Relaxed structures from a DFT study of Ga on As's site at the Ga core of the 90° Shockley partial in GaAs (F-43m)

They can include metastable forms and reference structures, such as a clean host or a free molecule. Learned potentials proposed many of the starting structures, and made any amorphous part.

The defect in the dipole's cell (As287Ga289, charge +2), relaxed in r2SCAN:
576
Lattice="19.6274 -19.6999 0.0151 21.968 19.6999 -0.0305 0 0 16.0337" pbc="T T T"
Ga 22.75 -15.986 0.016
As 15.686 -13.538 0.012
As 22.635 -13.532 0.007
Ga 18.004 -12.71 0.013
Ga 24.908 -12.661 0.005
As 10.983 -10.27 0.024
As 17.97 -10.252 0.01
Ga 20.287 -9.431 0.008
As 20.322 -6.973 0.006
As 27.201 -6.967 0.001
Ga 15.696 -6.152 0.001
Ga 29.508 -6.184 0.021
Ga 8.636 -6.113 0.021
Ga 22.637 -6.145 0.003
As 22.755 -3.687 0
As 29.564 -3.729 0.013
As 8.625 -3.643 0.027
Ga 3.86 -2.87 0.015
Ga 18.165 -2.876 -0.003
Ga 25.074 -2.854 -0.007
As 3.569 -0.406 0.043
As 35.455 2.823 0.003
As 7.66 2.942 0.017
As 14.236 2.922 -0.01
As 21.114 2.869 -0.006
Ga 16.562 3.697 0
Ga 23.453 3.71 -0.008
Ga 37.768 3.707 -0.012
As 16.672 6.149 0.006
As 30.599 6.096 0.031
As 23.573 6.165 -0.002
Ga 32.938 6.943 0.001
Ga 12.159 7.032 -0.009
Ga 18.978 6.971 -0.001
Ga 25.907 6.977 0.002
As 19.018 9.425 0.003
As 25.954 9.441 -0.001
As 12.145 9.452 -0.004
Ga 14.444 10.231 0.031
Ga 21.32 10.26 -0.005
Ga 28.283 10.26 0.011
As 21.296 12.72 -0.01
As 28.28 12.733 -0.003
Ga 16.702 13.474 -0.008
Ga 23.603 13.545 -0.012
As 23.514 16.006 -0.024
Ga 18.867 16.801 -0.021
Ga 13.635 0.518 0.062
Ga 30.582 3.613 0.085
As 14.415 12.664 0.071
Ga 31.878 -3.008 0.216
Ga 8.375 0.567 0.159
As 32.436 -0.621 0.725
As 34.733 -0.614 1.738
Ga 11.045 0.739 1.845
As 12.269 -3.685 1.936
As 28.781 -0.469 1.948
Ga 24.298 0.431 1.929
As 17.001 -16.818 2.007
Ga 19.303 -15.983 2.011
As 19.179 -13.533 2.011
As 26.049 -13.469 2
Ga 14.475 -12.757 2.018
Ga 21.479 -12.707 2.01
As 14.469 -10.278 2.015
As 21.441 -10.254 2.008
As 28.305 -10.209 2
Ga 30.62 -9.478 2.01
Ga 9.816 -9.418 2.033
Ga 16.8 -9.44 2.016
Ga 23.739 -9.42 2.008
As 30.611 -7.057 2.012
As 16.838 -6.971 2.018
As 23.767 -6.97 2.005
As 9.836 -6.929 2.025
Ga 19.173 -6.153 2.011
Ga 26.07 -6.157 2.002
Ga 12.197 -6.14 1.992
As 5.077 -3.657 2.026
As 19.291 -3.692 2.012
As 26.16 -3.704 1.998
Ga 35.115 -3.031 2.007
Ga 14.648 -2.85 1.988
Ga 21.628 -2.858 1.999
Ga 28.467 -2.924 2.013
Ga 7.411 -2.789 2.038
As 14.977 -0.394 1.96
As 21.935 -0.409 1.976
Ga 4.749 0.445 2.037
Ga 17.339 0.411 1.978
Ga 39.309 0.432 1.955
As 4.265 2.881 2.003
As 17.666 2.858 1.998
As 24.617 2.874 1.984
As 10.908 3.125 2.015
Ga 34.16 3.566 2.008
Ga 19.986 3.695 1.995
Ga 26.996 3.667 1.996
Ga 6.498 3.801 1.998
Ga 13.228 3.823 2.005
As 20.111 6.15 2.001
As 27.08 6.135 1.999
As 34.103 6.063 1.996
As 13.265 6.244 2.011
Ga 29.431 6.931 2.041
Ga 15.573 6.992 2.013
Ga 22.425 6.987 2
Ga 8.692 7.072 1.973
As 15.585 9.427 2.028
As 22.474 9.446 2
As 29.461 9.417 2.015
Ga 17.878 10.245 2.008
Ga 24.792 10.273 2
As 17.845 12.693 2.006
As 24.782 12.738 1.994
Ga 20.132 13.527 1.994
Ga 27.104 13.572 1.999
As 20.029 15.981 1.98
Ga 22.312 16.818 1.973
As 22.013 19.278 1.953
Ga 32.899 -6.287 2.118
As 7.176 -0.309 2.148
As 31.707 2.769 2.137
As 32.861 -3.86 2.242
Ga 31.029 0.399 2.452
Ga 11.156 -2.83 3.944
As 11.717 -0.405 3.867
As 38.102 -0.43 3.898
Ga 27.629 0.408 3.902
Ga 35.711 0.414 3.873
As 20.453 -16.824 4.013
Ga 22.736 -15.984 4.019
As 15.683 -13.55 4.016
As 22.622 -13.536 4.015
Ga 18.003 -12.72 4.013
Ga 24.902 -12.693 4.018
As 10.984 -10.284 4.03
As 17.974 -10.261 4.014
As 24.863 -10.253 4.013
Ga 13.314 -9.43 4.025
Ga 20.289 -9.436 4.012
Ga 27.152 -9.441 4.007
As 13.341 -6.951 4.021
As 20.324 -6.979 4.01
As 27.156 -7.015 4.009
Ga 29.469 -6.316 4.014
Ga 15.682 -6.124 4.022
Ga 22.636 -6.146 4.008
Ga 8.675 -6.041 4.03
As 29.461 -3.905 4.002
As 36.252 -3.763 4.029
As 15.773 -3.65 4.029
As 22.749 -3.691 4.002
As 8.691 -3.527 4.037
Ga 3.811 -2.875 4.007
Ga 18.146 -2.855 4.014
Ga 25.063 -2.867 3.997
As 3.495 -0.415 3.972
As 18.421 -0.404 4.023
As 25.323 -0.415 3.97
Ga 1.163 0.425 3.971
Ga 14.028 0.425 4.044
Ga 20.799 0.422 3.993
As 28.137 2.828 4.023
As 14.276 2.884 3.989
As 21.122 2.869 3.993
As 35.427 2.854 3.993
As 7.559 3.019 4.021
Ga 16.578 3.696 4.01
Ga 23.463 3.701 3.989
Ga 37.766 3.694 3.975
Ga 9.795 3.922 4.043
As 16.676 6.147 4.016
As 23.582 6.161 3.998
As 9.825 6.325 3.985
Ga 32.94 6.926 4.01
Ga 12.137 7.044 4.015
Ga 18.979 6.967 4.007
Ga 25.916 6.98 4
As 19.015 9.418 4.007
As 25.966 9.45 4
As 12.135 9.466 4.014
Ga 14.447 10.21 4.04
Ga 21.314 10.253 4.004
Ga 28.299 10.283 4.01
As 21.285 12.709 3.998
As 28.309 12.768 4
Ga 16.7 13.488 4.017
Ga 23.587 13.532 3.993
As 23.481 15.989 3.981
Ga 18.869 16.819 3.975
Ga 30.566 3.604 4.133
As 30.593 6.088 4.073
As 14.432 12.636 4.08
Ga 31.671 -3.033 4.245
Ga 8.077 0.632 4.306
As 31.15 -0.632 4.773
Ga 10.255 0.636 5.468
As 28.842 -0.614 5.761
As 34.796 -0.478 5.924
Ga 39.266 0.416 5.915
As 10.931 2.961 5.945
As 21.994 19.282 5.937
As 16.97 -16.831 6.013
Ga 19.277 -15.995 6.015
As 19.165 -13.542 6.02
As 26.035 -13.478 6.036
Ga 14.516 -12.721 6.027
Ga 21.466 -12.715 6.019
As 14.494 -10.256 6.023
As 21.432 -10.261 6.019
As 28.299 -10.205 6.018
Ga 30.612 -9.459 6.034
Ga 9.818 -9.421 6.032
Ga 16.819 -9.43 6.018
Ga 23.728 -9.428 6.016
As 16.855 -6.967 6.014
As 23.753 -6.981 6.015
As 30.609 -7.034 6.04
As 9.831 -6.929 6.031
Ga 26.055 -6.182 6.015
Ga 12.176 -6.084 6.025
Ga 19.185 -6.15 6.014
As 5.003 -3.714 6.01
As 19.303 -3.691 6.008
As 26.122 -3.739 6.011
As 12.225 -3.59 6.032
Ga 28.423 -3.016 5.987
Ga 21.637 -2.857 6.007
Ga 35.093 -2.941 6.017
Ga 7.302 -2.831 6.012
As 21.925 -0.408 5.999
Ga 4.461 0.422 6.035
Ga 24.261 0.442 5.988
As 4.221 2.882 6.019
As 17.686 2.864 6.012
As 24.596 2.883 6.004
Ga 13.223 3.748 5.996
Ga 20.004 3.691 6.003
Ga 26.96 3.694 5.998
Ga 34.243 3.681 6.038
Ga 6.466 3.785 6.031
As 20.116 6.149 6.009
As 34.16 6.14 6.012
As 13.255 6.188 6
As 27.067 6.154 6.012
Ga 15.558 6.976 6.022
Ga 22.43 6.976 6.004
Ga 29.415 6.958 6.048
Ga 8.682 7.073 5.996
As 15.578 9.414 6.041
As 22.468 9.433 6.006
As 29.455 9.434 6.022
Ga 17.875 10.228 6.012
Ga 24.784 10.249 6.004
As 17.848 12.672 6.01
As 24.755 12.709 5.998
Ga 20.128 13.53 6
Ga 27.07 13.528 5.996
As 20.02 15.987 5.986
Ga 22.303 16.822 5.982
Ga 32.907 -6.277 6.093
Ga 14.633 -2.799 6.055
As 6.732 -0.415 6.061
Ga 17.303 0.421 6.062
As 32.877 -3.846 6.172
As 14.912 -0.341 6.178
As 31.911 2.821 6.152
Ga 32.562 0.443 6.457
As 10.139 -0.408 7.703
Ga 10.816 -2.803 7.938
As 25.476 -0.41 7.931
Ga 27.879 0.423 7.894
Ga 35.952 0.387 7.883
Ga 9.854 3.832 7.934
As 20.427 -16.827 8.027
Ga 22.706 -15.981 8.023
As 15.69 -13.548 8.031
As 22.617 -13.529 8.027
Ga 18.007 -12.716 8.029
Ga 24.891 -12.66 8.023
As 10.984 -10.271 8.039
As 17.975 -10.256 8.025
As 24.875 -10.219 8.024
Ga 13.315 -9.431 8.024
Ga 20.29 -9.432 8.024
Ga 27.171 -9.399 8.019
As 13.354 -6.951 8.009
As 20.326 -6.973 8.021
As 27.198 -6.959 8.023
Ga 8.598 -6.151 8.031
Ga 29.507 -6.183 8.037
Ga 15.701 -6.147 8.02
Ga 22.639 -6.142 8.02
As 36.243 -3.788 8.006
As 8.508 -3.689 8.021
As 15.818 -3.686 8.016
As 22.756 -3.682 8.013
As 29.566 -3.728 8.029
Ga 3.808 -2.89 8.023
Ga 18.177 -2.87 8.018
Ga 25.074 -2.85 8.009
As 18.484 -0.421 8.024
As 38.258 -0.435 7.967
Ga 1.085 0.415 8.022
Ga 7.868 0.431 8.021
Ga 20.816 0.424 8.003
As 35.456 2.819 8.021
As 7.627 2.901 7.994
As 21.122 2.871 8.014
As 28.173 2.859 7.981
As 14.36 3.008 8.012
Ga 23.457 3.708 8.01
Ga 37.77 3.698 8.007
Ga 16.643 3.761 8.014
As 30.599 6.096 8.047
As 16.708 6.194 8.024
As 23.573 6.161 8.014
As 9.831 6.253 7.972
Ga 32.94 6.941 8.017
Ga 12.136 7.012 7.996
Ga 19.004 6.996 8.015
Ga 25.905 6.968 8.018
As 12.135 9.436 8.007
As 19.025 9.441 8.02
As 25.945 9.428 8.015
Ga 14.436 10.222 8.044
Ga 28.272 10.241 8.027
Ga 21.323 10.263 8.011
As 21.284 12.717 8.007
As 28.248 12.706 8.009
Ga 16.7 13.472 8.008
Ga 23.587 13.531 8.003
As 23.475 15.987 7.993
Ga 18.868 16.801 7.997
As 3.414 -0.437 8.051
Ga 30.582 3.613 8.101
As 14.412 12.658 8.087
Ga 31.881 -3.008 8.233
Ga 13.868 0.627 8.253
As 32.441 -0.621 8.742
Ga 11.615 0.675 9.265
As 34.738 -0.616 9.758
As 12.223 -3.558 9.908
Ga 24.307 0.433 9.948
As 10.989 2.985 9.888
As 16.996 -16.824 10.035
Ga 19.295 -15.985 10.038
As 19.175 -13.535 10.035
As 26.041 -13.491 10.011
Ga 14.476 -12.764 10.032
Ga 21.474 -12.707 10.032
As 14.475 -10.286 10.024
As 21.44 -10.254 10.028
As 28.301 -10.227 10.012
Ga 30.614 -9.484 10.019
Ga 9.82 -9.416 10.046
Ga 16.805 -9.446 10.03
Ga 23.736 -9.418 10.029
As 30.608 -7.062 10.026
As 16.847 -6.978 10.029
As 23.766 -6.968 10.025
As 9.835 -6.923 10.028
Ga 19.179 -6.157 10.026
Ga 26.068 -6.151 10.023
Ga 12.177 -6.061 9.98
As 5.013 -3.706 10.039
As 19.303 -3.695 10.027
As 26.159 -3.698 10.016
Ga 35.117 -3.034 10.026
Ga 21.637 -2.855 10.016
Ga 28.467 -2.923 10.029
Ga 14.664 -2.825 10
As 28.779 -0.467 9.962
As 21.949 -0.407 9.996
Ga 4.537 0.428 10.038
Ga 39.302 0.427 10
As 4.232 2.88 10.011
As 17.695 2.871 10.024
As 24.619 2.877 10.006
Ga 34.16 3.564 10.025
Ga 20.005 3.7 10.022
Ga 26.998 3.669 10.015
Ga 6.476 3.772 9.951
Ga 13.233 3.863 9.982
As 27.081 6.136 10.018
As 34.103 6.061 10.013
As 20.119 6.154 10.02
As 13.274 6.272 10.017
Ga 8.69 7.049 9.966
Ga 15.583 7.007 10.028
Ga 22.429 6.984 10.019
As 15.588 9.437 10.044
As 22.469 9.441 10.018
As 29.463 9.419 10.032
Ga 17.881 10.252 10.026
Ga 24.785 10.257 10.018
As 17.844 12.697 10.025
As 24.758 12.717 10.011
Ga 20.131 13.528 10.015
Ga 27.076 13.532 10.016
As 20.025 15.981 10.004
Ga 22.307 16.816 10.003
As 22.004 19.276 10.022
Ga 32.897 -6.291 10.134
Ga 7.339 -2.898 10.07
As 6.9 -0.437 10.069
As 15.125 -0.399 10.073
Ga 17.439 0.419 10.056
Ga 29.433 6.932 10.058
As 31.706 2.77 10.154
As 32.861 -3.863 10.259
Ga 31.029 0.398 10.465
As 11.487 -0.299 11.631
As 38.095 -0.431 11.936
Ga 27.632 0.409 11.919
Ga 35.706 0.414 11.897
Ga 9.901 3.838 11.891
As 20.462 -16.823 12.042
Ga 22.745 -15.984 12.043
As 15.682 -13.551 12.035
As 22.625 -13.537 12.038
Ga 18.001 -12.72 12.035
Ga 24.906 -12.702 12.029
As 10.984 -10.281 12.044
As 17.973 -10.262 12.033
As 24.866 -10.26 12.029
Ga 13.311 -9.424 12.016
Ga 20.288 -9.437 12.031
Ga 27.155 -9.449 12.019
As 20.325 -6.981 12.029
As 27.156 -7.021 12.025
As 13.34 -6.942 11.989
Ga 29.468 -6.319 12.03
Ga 8.677 -6.061 12.04
Ga 15.688 -6.135 12.029
Ga 22.636 -6.145 12.026
As 29.459 -3.907 12.018
As 36.25 -3.764 12.05
As 15.785 -3.668 12.028
As 22.751 -3.691 12.021
As 8.704 -3.551 12.034
Ga 3.823 -2.886 12.048
Ga 18.158 -2.863 12.026
Ga 25.065 -2.864 12.017
Ga 11.151 -2.76 11.973
As 25.327 -0.413 11.991
Ga 1.178 0.427 12.044
Ga 13.923 0.427 12.025
Ga 20.847 0.423 12.032
As 28.139 2.829 12.042
As 14.253 2.893 11.983
As 21.129 2.872 12.025
As 35.425 2.854 12.014
As 7.609 3.037 11.994
Ga 16.565 3.693 12.018
Ga 23.468 3.704 12.015
Ga 37.764 3.694 11.998
As 16.675 6.147 12.03
As 23.584 6.164 12.019
As 9.834 6.262 11.959
Ga 32.94 6.928 12.026
Ga 12.133 7.046 12.013
Ga 18.98 6.967 12.022
Ga 25.918 6.981 12.02
As 19.016 9.42 12.025
As 25.966 9.45 12.019
As 12.128 9.467 12.027
Ga 21.316 10.254 12.023
Ga 28.299 10.279 12.029
As 21.287 12.711 12.019
As 28.307 12.764 12.015
Ga 16.699 13.487 12.037
Ga 23.591 13.533 12.017
As 23.488 15.991 12.008
Ga 18.868 16.818 12
As 3.529 -0.42 12.084
As 18.493 -0.416 12.074
Ga 7.622 0.646 12.07
As 30.593 6.089 12.091
Ga 14.444 10.208 12.056
As 14.429 12.634 12.097
Ga 30.565 3.605 12.15
Ga 31.67 -3.035 12.261
As 31.148 -0.633 12.787
Ga 10.936 0.729 13.736
As 28.842 -0.616 13.778
As 34.784 -0.479 13.942
Ga 39.271 0.422 13.947
As 10.93 3.115 13.946
As 16.978 -16.825 14.035
Ga 19.288 -15.992 14.04
As 19.167 -13.54 14.041
As 26.06 -13.481 14.043
Ga 14.512 -12.714 14.038
Ga 21.47 -12.715 14.042
As 21.432 -10.262 14.038
As 14.488 -10.249 14.026
As 28.311 -10.224 14.02
Ga 9.819 -9.42 14.049
Ga 16.815 -9.431 14.034
Ga 23.73 -9.431 14.031
As 16.852 -6.971 14.028
As 23.753 -6.984 14.031
As 9.839 -6.93 14.045
Ga 19.183 -6.154 14.031
Ga 26.056 -6.186 14.03
Ga 12.192 -6.116 14.003
As 5.071 -3.676 14.038
As 19.304 -3.698 14.026
As 26.122 -3.743 14.029
As 12.246 -3.649 14.009
Ga 28.423 -3.018 14.003
Ga 7.414 -2.859 14.044
Ga 21.639 -2.861 14.027
Ga 35.089 -2.941 14.035
Ga 14.624 -2.844 14.041
As 21.95 -0.413 14.035
Ga 24.277 0.442 14.016
As 4.279 2.884 14.031
As 17.655 2.858 14.029
As 24.602 2.884 14.026
Ga 19.986 3.691 14.025
Ga 26.964 3.696 14.019
Ga 13.252 3.813 13.99
As 20.11 6.148 14.027
As 34.157 6.143 14.029
As 13.266 6.236 14.011
As 27.069 6.155 14.032
Ga 8.711 7.047 13.985
Ga 15.573 6.993 14.035
Ga 22.428 6.98 14.023
As 22.475 9.44 14.025
As 29.457 9.436 14.041
Ga 17.882 10.234 14.03
Ga 24.794 10.263 14.024
As 17.854 12.677 14.029
As 24.779 12.728 14.018
Ga 20.133 13.534 14.02
Ga 27.102 13.554 14.02
As 20.029 15.991 14.007
Ga 22.315 16.824 14.01
As 22.006 19.283 13.988
Ga 30.616 -9.459 14.051
As 30.608 -7.034 14.057
Ga 32.906 -6.278 14.111
As 14.88 -0.378 14.119
Ga 4.681 0.441 14.08
Ga 17.292 0.414 14.056
Ga 34.239 3.683 14.055
Ga 6.522 3.785 14.058
Ga 29.416 6.96 14.068
As 15.585 9.426 14.058
As 32.873 -3.847 14.19
As 7.135 -0.374 14.193
As 31.909 2.822 14.169
Ga 32.554 0.443 14.474
Ga 10.992 -0.449 15.8
Ga 27.884 0.421 15.914
Ga 35.941 0.391 15.896
As 20.464 -16.821 16.039
As 24.882 -10.221 16.034
Ga 13.317 -9.438 16.036
Ga 27.181 -9.41 16.027
As 13.353 -6.968 16.016
As 36.242 -3.787 16.022
As 15.808 -3.691 16.027
Ga 11.004 -2.834 16.008
As 18.463 -0.427 16.025
As 25.484 -0.414 15.955
As 38.242 -0.437 15.979
Ga 1.182 0.427 16.026
Ga 20.803 0.422 16.017
As 28.175 2.857 15.999
Ga 9.856 3.904 16.001
As 9.85 6.307 16.001
